Relaxed crystal structures

Cu6SnSb (P-6m2), relaxed in r2SCAN:
{"group": "P-6m2", "cell": {"a": 5.588, "c": 4.225}, "sites": [["Sn", "1c", "1/3", "2/3", 0], ["Sb", "1f", "2/3", "1/3", 0.5], ["Cu", "3j", 0.8477, 0.1523, 0], ["Cu", "3k", 0.155, 0.845, 0.5]]}

Cu5Sn (F-43m), relaxed in r2SCAN:
{"group": "F-43m", "cell": {"a": 6.846}, "sites": [["Cu", "4a", 0, 0, 0], ["Sn", "4c", 0.25, 0.25, 0.25], ["Cu", "16e", 0.6255, 0.6255, 0.6255]]}

MgCu9Sn2 (P-4m2), relaxed in r2SCAN:
{"group": "P-4m2", "cell": {"a": 4.885, "c": 6.948}, "sites": [["Mg", "1a", 0, 0, 0], ["Cu", "1c", 0.5, 0.5, 0.5], ["Sn", "2g", 0, 0.5, 0.7362], ["Cu", "4j", 0.2519, 0, 0.6252], ["Cu", "4k", 0.7491, 0.5, 0.1269]]}

Cu13Cd2Sn3 (I-4m2), relaxed in r2SCAN:
{"group": "I-4m2", "cell": {"a": 4.925, "c": 21.071}, "sites": [["Cu", "2a", 0, 0, 0], ["Cd", "4e", 0, 0, 0.3354], ["Sn", "2c", 0, 0.5, 0.25], ["Sn", "4f", 0, 0.5, 0.9237], ["Cu", "8i", 0.2506, 0, 0.2078], ["Cu", "8i", 0.2527, 0, 0.541], ["Cu", "8i", 0.2464, 0, 0.8774]]}

Cu3Ag3Sn2 (P-6m2), relaxed in r2SCAN:
{"group": "P-6m2", "cell": {"a": 5.826, "c": 4.511}, "sites": [["Sn", "1c", "1/3", "2/3", 0], ["Sn", "1f", "2/3", "1/3", 0.5], ["Cu", "3j", 0.8387, 0.1613, 0], ["Ag", "3k", 0.1602, 0.8398, 0.5]]}

Pd3Cu3Sn2 (P-6m2), relaxed in r2SCAN:
{"group": "P-6m2", "cell": {"a": 5.654, "c": 4.381}, "sites": [["Sn", "1c", "1/3", "2/3", 0], ["Sn", "1f", "2/3", "1/3", 0.5], ["Cu", "3j", 0.8436, 0.1564, 0], ["Pd", "3k", 0.1645, 0.8355, 0.5]]}
